Relaxed surfaces of Mn3Cr2H5 (I4/mmm)

Miller indices refer to the conventional cell with roughly a = 2.7 Å, c = 18.9 Å. A slab's termination, or an adsorbate's site, needn't be the most stable one. Unless it was free, the lattice is the bulk crystal's, which may come from another functional.

A (105) slab (20 Cr, 50 H and 30 Mn atoms), relaxed in r2SCAN:
100
Lattice="5.4784 0 0 -1.0569 11.6539 0 0 0 25.3748" pbc="T T F"
H 3.85 0.749 7.176
H 1.139 0.759 7.174
H 1.243 5.297 7.199
H 3.956 5.277 7.186
H -0.014 7.685 7.194
Mn 4.056 11.48 8.032
Cr -0.215 4.447 8.121
Cr 2.531 4.469 8.141
Mn 1.309 11.471 8.066
Mn 1.22 6.83 8.197
Mn 3.982 6.838 8.163
Cr -0.081 9.143 8.244
Cr 2.641 9.145 8.217
Mn 1.168 2.163 8.259
Mn 3.901 2.169 8.252
H 2.497 1.405 9.398
H 5.225 1.4 9.395
H -0.154 6.084 9.382
H 2.594 6.054 9.417
H 4.018 8.302 9.442
H 0.025 10.678 9.392
H 2.735 10.75 9.401
H 1.097 3.635 9.475
H 3.833 3.647 9.478
H 1.195 8.296 9.487
Mn 1.07 0.575 10.49
Mn 3.805 0.581 10.488
Cr -0.237 2.89 10.453
Cr 2.504 2.894 10.454
Mn 1.168 5.233 10.483
Mn 3.917 5.237 10.488
Cr -0.127 7.567 10.483
Cr 2.62 7.561 10.469
Mn 1.328 9.923 10.468
Mn 4.069 9.924 10.471
H 1.133 2.148 11.504
H 3.884 2.151 11.498
H 1.2 6.791 11.544
H 4.005 6.813 11.502
H -0.11 9.08 11.546
H 2.612 9.078 11.534
H -0.259 4.412 11.563
H 2.494 4.411 11.558
H 1.318 11.427 11.562
H 4.054 11.445 11.578
Cr 2.366 1.279 12.678
Cr 5.106 1.277 12.687
Mn 1.056 3.624 12.685
Mn 3.797 3.621 12.69
Cr -0.253 5.968 12.687
Cr 2.487 5.966 12.697
Mn 1.177 8.29 12.694
Mn 3.909 8.281 12.679
Mn -0.113 10.618 12.696
Mn 2.618 10.609 12.681
H 3.652 0.454 13.831
H 2.359 2.834 13.817
H 5.112 2.834 13.812
H -0.258 7.454 13.797
H 2.478 7.472 13.812
H 1.184 9.821 13.841
H 3.906 9.819 13.828
H 0.849 0.432 13.872
H 0.969 5.095 13.876
H 3.72 5.098 13.871
Mn 0.937 2.008 14.887
Mn 3.685 2.013 14.892
Cr -0.389 4.355 14.921
Cr 2.349 4.351 14.921
Mn 1.048 6.665 14.886
Mn 3.783 6.67 14.885
Mn -0.273 8.975 14.904
Mn 2.468 8.976 14.907
Cr 1.176 11.338 14.906
Cr 3.923 11.332 14.892
H 1.018 3.598 15.896
H 3.758 3.61 15.9
H -0.221 10.597 15.933
H 2.601 10.603 15.888
H 2.259 1.191 15.958
H 5.007 1.161 15.992
H -0.372 5.845 15.98
H 2.356 5.841 15.977
H 1.061 8.149 15.974
H 3.771 8.221 15.983
Mn 0.952 5.077 17.123
Mn 3.685 5.083 17.116
Cr 3.878 9.756 17.132
Mn 0.871 0.407 17.212
Mn 3.633 0.416 17.178
Cr 2.322 2.776 17.235
Cr 1.155 9.755 17.158
Cr 5.068 2.798 17.252
Mn -0.261 7.419 17.343
Mn 2.487 7.428 17.309
H 3.611 1.949 18.175
H 0.897 1.968 18.188
H 1.002 6.496 18.198
H 3.714 6.487 18.201
H 3.81 11.214 18.181

A (110) slab (12 Cr, 30 H and 18 Mn atoms), relaxed in r2SCAN:
60
Lattice="3.7843 0 0 -1.8922 9.4348 0 0 0 24.1831" pbc="T T F"
H 1.892 0 6.439
H 0 1.996 6.367
H 1.892 3.81 6.435
H 0 5.625 6.435
H 1.892 7.439 6.367
Mn 0 3.824 7.012
Mn 1.892 5.611 7.012
Mn 0 0 7.123
Cr 1.892 1.931 7.112
Cr 0 7.503 7.112
Mn 1.892 0 9.113
Cr 0 1.894 9.127
H 0 3.77 9.068
Mn 1.892 3.811 9.083
Mn 0 5.623 9.083
H 1.892 5.665 9.068
Cr 1.892 7.54 9.127
H 0 0 9.164
H 1.892 1.889 9.237
H 0 7.546 9.237
Mn 0 0 11.116
H 1.892 0 11.077
Cr 1.892 1.912 11.109
Mn 0 3.78 11.098
H 1.892 3.76 11.06
H 0 5.675 11.06
Mn 1.892 5.655 11.098
Cr 0 7.523 11.109
H 0 1.893 11.155
H 1.892 7.542 11.155
H 1.892 1.893 13.028
H 0 7.541 13.028
H 0 0 13.105
Mn 1.892 0 13.067
Cr 0 1.912 13.073
H 0 3.76 13.122
Mn 1.892 3.78 13.084
Mn 0 5.655 13.084
H 1.892 5.675 13.122
Cr 1.892 7.523 13.073
H 0 1.889 14.945
H 1.892 7.546 14.945
H 1.892 0 15.019
Mn 0 0 15.07
Cr 1.892 1.894 15.055
Mn 0 3.811 15.099
H 1.892 3.77 15.114
Mn 1.892 5.623 15.099
H 0 5.665 15.114
Cr 0 7.541 15.055
Mn 1.892 0 17.06
Cr 0 1.931 17.07
Cr 1.892 7.503 17.07
Mn 1.892 3.824 17.171
Mn 0 5.611 17.171
H 0 0 17.743
H 0 3.81 17.748
H 1.892 5.625 17.748
H 1.892 1.995 17.816
H 0 7.439 17.816
